Relaxed structures from a DFT study of Sc on Mo's site at the 1/2⟨111⟩ edge dislocation in Mo (Im-3m)

They can include metastable forms and reference structures, such as a clean host or a free molecule. Learned potentials proposed many of the starting structures, and made any amorphous part.

The defect in the dipole's cell (Mo608Sc), relaxed in PBEsol with the first 429 atoms held:
609
Lattice="39.4671 0 0 0.48 30.9928 -2.5555 0 0 7.6665" pbc="T T T"
Mo 0.737 15.525 -1.279
Mo 19.166 15.548 -1.276
Mo 3.352 15.666 -1.283
Mo 16.553 15.688 -1.271
Mo 5.978 15.79 -1.285
Mo 13.926 15.808 -1.269
Mo 8.623 15.868 -1.281
Mo 11.278 15.875 -1.274
Mo 0.596 20.058 -1.292
Mo 3.249 20.169 -1.292
Mo 16.651 20.191 -1.264
Mo 5.921 20.255 -1.288
Mo 8.605 20.305 -1.281
Mo 11.294 20.31 -1.274
Mo 13.979 20.27 -1.267
Mo 39.84 24.508 -1.276
Mo 3.116 24.606 -1.279
Mo 16.776 24.633 -1.279
Mo 5.853 24.684 -1.278
Mo 8.585 24.732 -1.278
Mo 11.314 24.739 -1.277
Mo 14.043 24.704 -1.277
Mo 36.798 28.696 -1.271
Mo 39.632 28.833 -1.274
Mo 19.711 28.874 -1.284
Mo 2.982 28.958 -1.275
Mo 16.897 29.002 -1.282
Mo 5.782 29.067 -1.276
Mo 8.563 29.141 -1.276
Mo 14.105 29.103 -1.283
Mo 11.332 29.156 -1.281
Mo 7.921 9.15 -0.061
Mo 0.536 0.027 -0.001
Mo 17.433 0.123 -0.001
Mo 3.369 0.162 -0.002
Mo 6.193 0.287 -0.003
Mo 14.602 0.259 -0.001
Mo 8.998 0.365 -0.001
Mo 11.792 0.355 -0.001
Mo 26 4.092 0.002
Mo 28.751 4.053 -0.001
Mo 31.499 4.063 -0.003
Mo 34.255 4.121 -0.004
Mo 23.237 4.174 0.003
Mo 37.024 4.211 -0.005
Mo 0.342 4.321 -0.009
Mo 20.457 4.281 0.006
Mo 3.151 4.448 -0.015
Mo 17.654 4.41 0.012
Mo 6.005 4.602 -0.018
Mo 14.806 4.567 0.015
Mo 11.882 4.737 0
Mo 8.942 4.756 -0.001
Mo 26.061 8.509 -0.007
Mo 28.769 8.474 -0.003
Mo 31.477 8.481 0.001
Mo 34.185 8.527 0.005
Mo 23.36 8.578 -0.009
Mo 36.887 8.604 0.007
Mo 20.668 8.673 -0.008
Mo 39.581 8.703 0.005
Mo 2.783 8.817 0
Mo 17.996 8.785 -0.003
Mo 15.368 8.926 0.015
Mo 5.402 8.957 -0.021
Mo 10.372 9.237 0.008
Mo 36.768 13.08 0.011
Mo 20.845 13.179 -0.012
Mo 39.395 13.207 0.009
Mo 2.541 13.349 0.006
Mo 18.233 13.32 -0.008
Mo 5.145 13.5 0.004
Mo 15.631 13.474 -0.004
Mo 7.76 13.626 0.002
Mo 13.021 13.609 -0.001
Mo 10.391 13.67 0
Mo 39.271 17.75 -0.011
Mo 2.426 17.883 -0.013
Mo 5.066 17.995 -0.012
Mo 15.719 17.981 0.014
Mo 7.724 18.072 -0.007
Mo 10.396 18.096 0.002
Mo 13.065 18.064 0.01
Mo 39.064 22.264 -0.007
Mo 2.286 22.367 -0.008
Mo 15.813 22.448 0.007
Mo 4.986 22.452 -0.007
Mo 7.693 22.509 -0.004
Mo 10.401 22.529 0.001
Mo 13.109 22.507 0.004
Mo 38.8 26.642 0.008
Mo 2.124 26.756 0.004
Mo 4.898 26.854 0.002
Mo 7.657 26.924 0.001
Mo 10.407 26.95 0
Mo 13.156 26.926 -0.003
Mo 15.914 26.857 -0.004
Mo 35.763 30.797 -0.001
Mo 21.696 30.924 -0.001
Mo 38.594 30.931 -0.001
Mo 12.836 9.119 0.058
Mo 4.847 6.682 1.25
Mo 7.726 6.818 1.226
Mo 30.587 1.847 1.276
Mo 25.041 1.926 1.281
Mo 27.819 1.855 1.279
Mo 33.362 1.905 1.274
Mo 22.242 2.038 1.281
Mo 36.157 2.006 1.274
Mo 38.969 2.127 1.272
Mo 19.421 2.17 1.283
Mo 2.33 2.26 1.269
Mo 16.58 2.319 1.285
Mo 5.179 2.408 1.269
Mo 8.033 2.543 1.271
Mo 13.721 2.477 1.281
Mo 10.875 2.571 1.279
Mo 25.12 6.316 1.276
Mo 27.85 6.268 1.276
Mo 30.578 6.262 1.276
Mo 33.309 6.298 1.277
Mo 22.385 6.396 1.278
Mo 36.044 6.367 1.277
Mo 19.643 6.496 1.283
Mo 38.785 6.46 1.275
Mo 2.066 6.567 1.267
Mo 16.886 6.612 1.296
Mo 14.068 6.742 1.31
Mo 11.056 6.852 1.3
Mo 27.882 10.699 1.27
Mo 30.571 10.69 1.277
Mo 33.258 10.725 1.284
Mo 22.534 10.842 1.262
Mo 25.2 10.752 1.264
Mo 35.934 10.801 1.29
Mo 38.594 10.906 1.29
Mo 1.764 11.03 1.288
Mo 19.887 10.957 1.265
Mo 17.268 11.093 1.27
Mo 4.369 11.178 1.281
Mo 14.681 11.264 1.281
Mo 6.945 11.353 1.271
Mo 12.107 11.42 1.286
Mo 9.524 11.462 1.274
Mo 38.463 15.43 1.279
Mo 1.608 15.573 1.275
Mo 17.425 15.642 1.284
Mo 4.225 15.71 1.271
Mo 6.857 15.822 1.271
Mo 14.804 15.772 1.287
Mo 9.509 15.879 1.276
Mo 12.163 15.86 1.284
Mo 1.477 20.097 1.264
Mo 4.138 20.201 1.263
Mo 14.872 20.248 1.29
Mo 6.814 20.276 1.27
Mo 9.502 20.311 1.276
Mo 12.19 20.302 1.284
Mo 1.288 24.542 1.279
Mo 4.029 24.635 1.277
Mo 6.765 24.704 1.276
Mo 9.495 24.739 1.278
Mo 12.223 24.732 1.278
Mo 14.953 24.684 1.278
Mo 37.745 28.743 1.284
Mo 1.106 28.876 1.282
Mo 3.917 28.997 1.28
Mo 17.833 28.961 1.272
Mo 6.712 29.097 1.28
Mo 12.255 29.145 1.275
Mo 15.033 29.074 1.272
Mo 9.486 29.154 1.278
Mo 37.95 4.246 2.55
Mo 1.275 4.361 2.545
Mo 4.096 4.495 2.539
Mo 6.971 4.659 2.537
Mo 26.964 8.493 2.55
Mo 21.564 8.639 2.547
Mo 24.26 8.552 2.547
Mo 6.254 9.014 2.521
Mo 8.748 9.203 2.507
Mo 21.718 13.135 2.542
Mo 19.102 13.271 2.546
Mo 0.676 17.796 2.544
Mo 3.303 17.923 2.542
Mo 5.95 18.025 2.544
Mo 0.491 22.3 2.548
Mo 3.185 22.398 2.547
Mo 5.887 22.475 2.549
Mo 1.48 0.072 2.554
Mo 18.378 0.075 2.554
Mo 4.312 0.206 2.554
Mo 15.544 0.216 2.554
Mo 7.13 0.321 2.553
Mo 12.727 0.331 2.556
Mo 9.93 0.373 2.554
Mo 24.16 4.143 2.558
Mo 26.917 4.074 2.557
Mo 29.666 4.051 2.554
Mo 32.417 4.078 2.552
Mo 35.176 4.148 2.552
Mo 21.386 4.243 2.561
Mo 18.592 4.365 2.566
Mo 15.761 4.51 2.57
Mo 12.871 4.684 2.567
Mo 9.923 4.78 2.555
Mo 29.671 8.472 2.554
Mo 32.38 8.492 2.558
Mo 35.087 8.55 2.561
Mo 37.787 8.635 2.562
Mo 1.008 8.739 2.56
Mo 18.882 8.746 2.551
Mo 3.665 8.86 2.552
Mo 16.235 8.876 2.562
Mo 13.665 9.045 2.599
Mo 11.18 9.222 2.593
Mo 35.006 13.008 2.566
Mo 37.646 13.12 2.566
Mo 0.801 13.253 2.564
Mo 3.409 13.399 2.561
Mo 16.498 13.422 2.551
Mo 6.015 13.547 2.559
Mo 13.892 13.569 2.553
Mo 8.635 13.652 2.557
Mo 11.269 13.661 2.556
Mo 16.6 17.945 2.569
Mo 13.952 18.041 2.567
Mo 8.614 18.086 2.55
Mo 11.287 18.092 2.56
Mo 16.712 22.421 2.562
Mo 8.596 22.52 2.553
Mo 11.304 22.526 2.557
Mo 14.012 22.491 2.56
Mo 39.732 26.682 2.562
Mo 3.05 26.791 2.558
Mo 16.837 26.826 2.55
Mo 5.819 26.882 2.557
Mo 8.574 26.938 2.556
Mo 11.323 26.948 2.554
Mo 14.074 26.907 2.552
Mo 36.706 30.841 2.555
Mo 39.539 30.976 2.555
Mo 28.742 1.844 3.833
Mo 25.969 1.896 3.836
Mo 31.511 1.86 3.83
Mo 34.292 1.935 3.829
Mo 23.177 1.997 3.836
Mo 37.092 2.045 3.829
Mo 20.364 2.124 3.837
Mo 0.443 2.17 3.827
Mo 3.277 2.308 3.824
Mo 17.53 2.267 3.84
Mo 14.674 2.425 3.839
Mo 6.132 2.458 3.825
Mo 8.98 2.568 3.826
Mo 11.822 2.555 3.837
Mo 26.031 6.296 3.831
Mo 28.759 6.262 3.831
Mo 31.488 6.269 3.831
Mo 34.22 6.318 3.832
Mo 23.297 6.366 3.832
Mo 36.957 6.397 3.832
Mo 0.233 6.494 3.828
Mo 20.558 6.461 3.835
Mo 2.987 6.605 3.816
Mo 17.809 6.572 3.845
Mo 5.788 6.724 3.801
Mo 8.73 6.847 3.791
Mo 26.093 10.73 3.821
Mo 28.778 10.691 3.827
Mo 31.467 10.697 3.834
Mo 34.152 10.747 3.842
Mo 23.421 10.809 3.817
Mo 36.823 10.834 3.845
Mo 20.767 10.916 3.819
Mo 39.476 10.945 3.845
Mo 18.138 11.045 3.824
Mo 2.636 11.076 3.842
Mo 5.231 11.236 3.833
Mo 15.54 11.203 3.832
Mo 7.805 11.399 3.826
Mo 12.967 11.376 3.841
Mo 10.387 11.468 3.835
Mo 39.334 15.478 3.833
Mo 2.48 15.62 3.828
Mo 18.296 15.595 3.837
Mo 15.679 15.732 3.841
Mo 5.101 15.752 3.825
Mo 7.739 15.848 3.828
Mo 13.045 15.837 3.841
Mo 10.394 15.881 3.835
Mo 39.184 20.016 3.82
Mo 2.362 20.134 3.819
Mo 5.028 20.23 3.821
Mo 15.762 20.221 3.846
Mo 7.709 20.293 3.827
Mo 10.398 20.313 3.834
Mo 13.085 20.288 3.841
Mo 38.925 24.473 3.838
Mo 2.202 24.575 3.833
Mo 4.942 24.661 3.832
Mo 7.675 24.72 3.832
Mo 10.405 24.741 3.833
Mo 13.133 24.72 3.833
Mo 15.864 24.66 3.832
Mo 38.689 28.789 3.839
Mo 2.045 28.918 3.836
Mo 18.771 28.919 3.827
Mo 4.851 29.034 3.835
Mo 15.964 29.04 3.828
Mo 7.638 29.122 3.835
Mo 13.179 29.128 3.829
Mo 10.409 29.159 3.832
Mo 15.018 6.695 3.86
Mo 12.106 6.833 3.881
Mo 19.324 0.027 5.11
Mo 2.425 0.117 5.11
Mo 5.254 0.248 5.109
Mo 16.488 0.17 5.109
Mo 8.065 0.348 5.109
Mo 13.663 0.298 5.111
Mo 10.86 0.369 5.109
Mo 25.081 4.116 5.113
Mo 27.834 4.061 5.111
Mo 30.582 4.054 5.108
Mo 33.335 4.097 5.107
Mo 22.313 4.207 5.115
Mo 36.099 4.179 5.106
Mo 19.526 4.322 5.119
Mo 38.878 4.283 5.103
Mo 2.211 4.403 5.099
Mo 5.047 4.546 5.093
Mo 16.71 4.458 5.126
Mo 13.843 4.626 5.127
Mo 7.948 4.712 5.099
Mo 10.895 4.772 5.108
Mo 25.16 8.528 5.103
Mo 27.866 8.482 5.106
Mo 30.574 8.474 5.11
Mo 33.283 8.508 5.114
Mo 22.462 8.607 5.102
Mo 35.988 8.576 5.117
Mo 19.774 8.708 5.104
Mo 38.685 8.668 5.117
Mo 1.898 8.776 5.114
Mo 17.114 8.829 5.112
Mo 4.54 8.907 5.101
Mo 14.512 8.981 5.139
Mo 7.095 9.082 5.061
Mo 9.574 9.234 5.087
Mo 35.888 13.042 5.121
Mo 19.972 13.224 5.099
Mo 38.521 13.163 5.121
Mo 1.672 13.3 5.119
Mo 4.277 13.45 5.115
Mo 17.365 13.37 5.104
Mo 14.762 13.523 5.107
Mo 6.886 13.59 5.114
Mo 12.146 13.64 5.111
Mo 9.513 13.667 5.112
Mo 38.4 17.703 5.101
Mo 1.55 17.84 5.099
Mo 17.478 17.906 5.124
Mo 4.184 17.96 5.098
Mo 14.837 18.013 5.123
Mo 6.836 18.051 5.101
Mo 9.504 18.094 5.109
Mo 12.177 18.081 5.118
Mo 1.388 22.334 5.103
Mo 4.085 22.426 5.103
Mo 6.79 22.494 5.105
Mo 9.499 22.527 5.11
Mo 12.207 22.519 5.113
Mo 14.913 22.471 5.117
Mo 1.196 26.72 5.116
Mo 3.974 26.824 5.113
Mo 17.761 26.792 5.105
Mo 6.739 26.905 5.112
Mo 9.491 26.947 5.111
Mo 12.239 26.94 5.108
Mo 14.993 26.884 5.107
Mo 34.821 30.755 5.111
Mo 37.65 30.886 5.111
Mo 20.75 30.972 5.11
Mo 12.011 9.179 5.168
Mo 6.746 6.771 6.35
Mo 29.665 1.842 6.388
Mo 26.895 1.872 6.391
Mo 32.435 1.88 6.385
Mo 24.11 1.959 6.391
Mo 35.223 1.969 6.385
Mo 21.304 2.08 6.392
Mo 38.03 2.085 6.383
Mo 1.385 2.214 6.382
Mo 18.477 2.218 6.394
Mo 4.227 2.357 6.38
Mo 15.628 2.372 6.396
Mo 7.084 2.505 6.384
Mo 12.77 2.521 6.391
Mo 9.927 2.575 6.386
Mo 24.209 6.34 6.387
Mo 26.94 6.28 6.386
Mo 29.668 6.26 6.387
Mo 32.398 6.281 6.387
Mo 35.132 6.341 6.387
Mo 21.472 6.427 6.389
Mo 37.871 6.428 6.387
Mo 1.149 6.53 6.381
Mo 18.727 6.533 6.397
Mo 3.913 6.644 6.367
Mo 15.956 6.653 6.412
Mo 13.098 6.794 6.433
Mo 9.837 6.851 6.375
Mo 26.987 10.712 6.378
Mo 29.674 10.688 6.385
Mo 32.363 10.709 6.392
Mo 24.31 10.779 6.374
Mo 35.044 10.772 6.399
Mo 21.649 10.878 6.373
Mo 37.71 10.868 6.401
Mo 0.888 10.987 6.401
Mo 19.011 11 6.377
Mo 3.505 11.125 6.396
Mo 16.403 11.146 6.383
Mo 6.089 11.297 6.385
Mo 13.826 11.325 6.396
Mo 8.665 11.438 6.381
Mo 11.248 11.452 6.396
Mo 37.592 15.383 6.391
Mo 29.688 19.543 -1.286
Mo 27.117 19.622 -1.275
Mo 32.283 19.578 -1.27
Mo 24.546 19.805 -1.271
Mo 34.853 19.753 -1.281
Mo 37.444 19.922 -1.287
Mo 21.943 19.956 -1.269
Mo 19.308 20.082 -1.264
Mo 31.215 24.145 -1.26
Mo 25.042 24.31 -1.301
Mo 27.909 24.254 -1.266
Mo 22.263 24.424 -1.29
Mo 37.082 24.4 -1.262
Mo 19.514 24.536 -1.28
Mo 31.09 28.437 -1.277
Mo 28.243 28.458 -1.284
Mo 33.936 28.535 -1.274
Mo 25.386 28.588 -1.283
Mo 22.535 28.736 -1.285
Mo 34.265 24.267 -1.249
Mo 28.784 12.907 -0.007
Mo 31.457 12.914 0.003
Mo 26.12 12.962 -0.012
Mo 34.122 12.973 0.009
Mo 23.472 13.054 -0.015
Mo 28.812 17.337 0.002
Mo 31.438 17.342 0.001
Mo 26.19 17.447 -0.005
Mo 34.063 17.442 -0.004
Mo 23.582 17.583 0.002
Mo 36.667 17.598 -0.007
Mo 20.974 17.73 0.008
Mo 18.355 17.864 0.012
Mo 28.933 21.822 -0.024
Mo 31.354 21.772 0.037
Mo 26.443 21.972 -0.029
Mo 33.84 21.971 0.034
Mo 23.849 22.127 0.002
Mo 36.415 22.139 0.005
Mo 21.197 22.252 0.001
Mo 18.507 22.358 0.009
Mo 30.138 26.236 0.003
Mo 27.173 26.345 -0.018
Mo 33.077 26.322 0.007
Mo 24.296 26.499 -0.018
Mo 35.969 26.503 0.013
Mo 21.474 26.634 -0.011
Mo 18.686 26.755 -0.007
Mo 30.145 30.631 -0.002
Mo 27.344 30.678 -0.003
Mo 32.944 30.677 0
Mo 24.522 30.792 -0.002
Mo 27.908 15.148 1.271
Mo 30.565 15.115 1.278
Mo 25.268 15.228 1.268
Mo 33.215 15.175 1.284
Mo 35.848 15.287 1.284
Mo 22.649 15.36 1.272
Mo 20.037 15.5 1.278
Mo 30.565 19.527 1.27
Mo 27.979 19.587 1.271
Mo 33.144 19.633 1.281
Mo 25.399 19.74 1.283
Mo 35.713 19.815 1.272
Mo 22.812 19.91 1.286
Mo 20.189 20.042 1.289
Mo 38.313 19.971 1.265
Mo 17.54 20.157 1.291
Mo 28.955 24.185 1.257
Mo 32.31 24.175 1.314
Mo 25.971 24.279 1.253
Mo 35.216 24.317 1.302
Mo 23.18 24.388 1.261
Mo 38.004 24.437 1.287
Mo 20.427 24.5 1.273
Mo 17.688 24.602 1.276
Mo 29.19 28.438 1.273
Mo 26.335 28.549 1.276
Mo 32.035 28.457 1.282
Mo 34.888 28.585 1.281
Mo 23.48 28.689 1.269
Mo 20.647 28.83 1.271
Mo 27.006 12.936 2.546
Mo 24.353 13.021 2.541
Mo 34.933 17.492 2.55
Mo 37.535 17.649 2.547
Mo 29.74 21.77 2.517
Mo 27.25 21.907 2.472
Mo 24.717 22.079 2.544
Mo 25.247 26.454 2.534
Mo 22.409 26.593 2.541
Mo 19.614 26.715 2.548
Mo 29.675 12.905 2.552
Mo 32.349 12.926 2.562
Mo 29.681 17.334 2.56
Mo 27.053 17.39 2.551
Mo 32.315 17.367 2.554
Mo 24.451 17.534 2.555
Mo 21.844 17.68 2.562
Mo 19.23 17.821 2.567
Mo 32.183 21.833 2.598
Mo 34.687 22.036 2.58
Mo 22.083 22.212 2.561
Mo 37.297 22.185 2.55
Mo 19.407 22.324 2.56
Mo 31.114 26.243 2.551
Mo 28.153 26.301 2.551
Mo 34.051 26.385 2.569
Mo 36.917 26.553 2.567
Mo 31.077 30.636 2.554
Mo 25.467 30.746 2.552
Mo 28.281 30.653 2.554
Mo 33.88 30.711 2.556
Mo 22.636 30.88 2.554
Mo 28.793 15.127 3.829
Mo 31.447 15.131 3.835
Mo 26.147 15.196 3.824
Mo 34.096 15.206 3.84
Mo 23.519 15.313 3.826
Mo 36.722 15.334 3.838
Mo 20.907 15.454 3.831
Mo 28.848 19.536 3.812
Mo 31.424 19.551 3.833
Mo 26.271 19.694 3.835
Mo 33.998 19.69 3.836
Mo 23.677 19.849 3.837
Mo 36.576 19.871 3.824
Mo 21.069 20.002 3.846
Mo 18.423 20.119 3.846
Mo 26.937 24.244 3.784
Mo 30.088 24.162 3.802
Mo 24.102 24.356 3.807
Mo 21.346 24.46 3.829
Mo 18.598 24.57 3.83
Mo 30.141 28.43 3.832
Mo 27.291 28.497 3.83
Mo 32.986 28.49 3.837
Mo 24.429 28.641 3.826
Mo 35.841 28.639 3.839
Mo 21.591 28.783 3.826
Mo 33.3 24.215 3.875
Mo 36.153 24.36 3.852
Sc 28.124 21.909 5.041
Mo 27.894 12.921 5.102
Mo 30.567 12.905 5.11
Mo 33.235 12.949 5.119
Mo 25.235 12.988 5.098
Mo 22.596 13.097 5.097
Mo 30.566 17.326 5.113
Mo 27.931 17.361 5.112
Mo 33.191 17.4 5.109
Mo 25.314 17.478 5.109
Mo 35.801 17.545 5.105
Mo 22.714 17.633 5.116
Mo 20.102 17.775 5.121
Mo 30.603 21.74 5.107
Mo 25.543 22.02 5.082
Mo 35.559 22.09 5.121
Mo 22.98 22.17 5.112
Mo 38.175 22.226 5.106
Mo 20.295 22.288 5.117
Mo 17.614 22.39 5.118
Mo 29.152 26.254 5.105
Mo 32.093 26.271 5.115
Mo 26.196 26.402 5.086
Mo 35.014 26.445 5.125
Mo 23.352 26.547 5.096
Mo 37.859 26.598 5.121
Mo 20.542 26.675 5.102
Mo 29.214 30.636 5.109
Mo 26.406 30.709 5.109
Mo 32.009 30.652 5.11
Mo 23.581 30.833 5.109
Mo 33.011 21.894 5.165
Mo 29.678 15.118 6.387
Mo 32.334 15.146 6.393
Mo 27.027 15.167 6.38
Mo 34.973 15.245 6.396
Mo 24.397 15.276 6.381
Mo 21.777 15.405 6.385
